Relaxed crystal structures

TaV2W2 (I4/mmm), relaxed in r2SCAN:
{"group": "I4/mmm", "cell": {"a": 3.14, "c": 15.46}, "sites": [["Ta", "2a", 0, 0, 0], ["W", "4e", 0, 0, 0.3921], ["V", "4e", 0, 0, 0.2009]]}

TaV2B2 (Pmc21), relaxed in r2SCAN:
{"group": "Pmc2_1", "cell": {"a": 3.134, "b": 5.86, "c": 5.859}, "sites": [["Ta", "2b", 0.5, 0.9278, 0.673], ["V", "2b", 0.5, 0.5687, 0.3148], ["V", "2a", 0, 0.7411, -0.0049], ["B", "2a", 0, 0.1504, 0.8794], ["B", "2a", 0, 0.368, 0.1014]]}

TaV2B2 (P4/mbm), relaxed in r2SCAN:
{"group": "P4/mbm", "cell": {"a": 5.855, "c": 6.257}, "sites": [["Ta", "4g", 0.1805, 0.6805, 0], ["V", "4h", 0.1794, 0.6794, 0.5], ["V", "4e", 0, 0, 0.2653], ["B", "8k", 0.3899, 0.8899, 0.2623]]}

Ta2V3B4 (Immm), relaxed in r2SCAN:
{"group": "Immm", "cell": {"a": 3.159, "b": 19.703, "c": 3.053}, "sites": [["V", "2a", 0, 0, 0], ["Ta", "4g", 0, 0.4181, 0], ["B", "4g", 0, 0.1244, 0], ["B", "4h", 0, 0.1751, 0.5], ["V", "4h", 0, 0.2915, 0.5]]}

Ta2V3B4 (P-6m2), relaxed in r2SCAN:
{"group": "P-6m2", "cell": {"a": 8.316, "c": 3.155}, "sites": [["Ta", "1b", 0, 0, 0.5], ["Ta", "3k", 0.2106, 0.7894, 0.5], ["V", "3k", 0.7861, 0.2139, 0.5], ["V", "3j", 0.5053, 0.4947, 0], ["B", "6l", 0.2228, 0.0053, 0], ["B", "1c", "1/3", "2/3", 0], ["B", "1e", "2/3", "1/3", 0]]}

Ta5V7B8 (Amm2), relaxed in r2SCAN:
{"group": "Amm2", "cell": {"a": 6.321, "b": 8.332, "c": 8.334}, "sites": [["Ta", "2a", 0, 0, 0.18], ["Ta", "2a", 0, 0, 0.8186], ["Ta", "4d", 0, 0.3198, 0.0004], ["Ta", "2b", 0.5, 0, 0.1801], ["V", "2b", 0.5, 0, 0.8196], ["V", "4e", 0.5, 0.3212, 0.0004], ["V", "8f", 0.2613, 0.2524, 0.2503], ["B", "4c", 0.257, 0, 0.3929], ["B", "4c", 0.2616, 0, 0.6101], ["B", "8f", 0.2576, 0.1115, 0.9968]]}
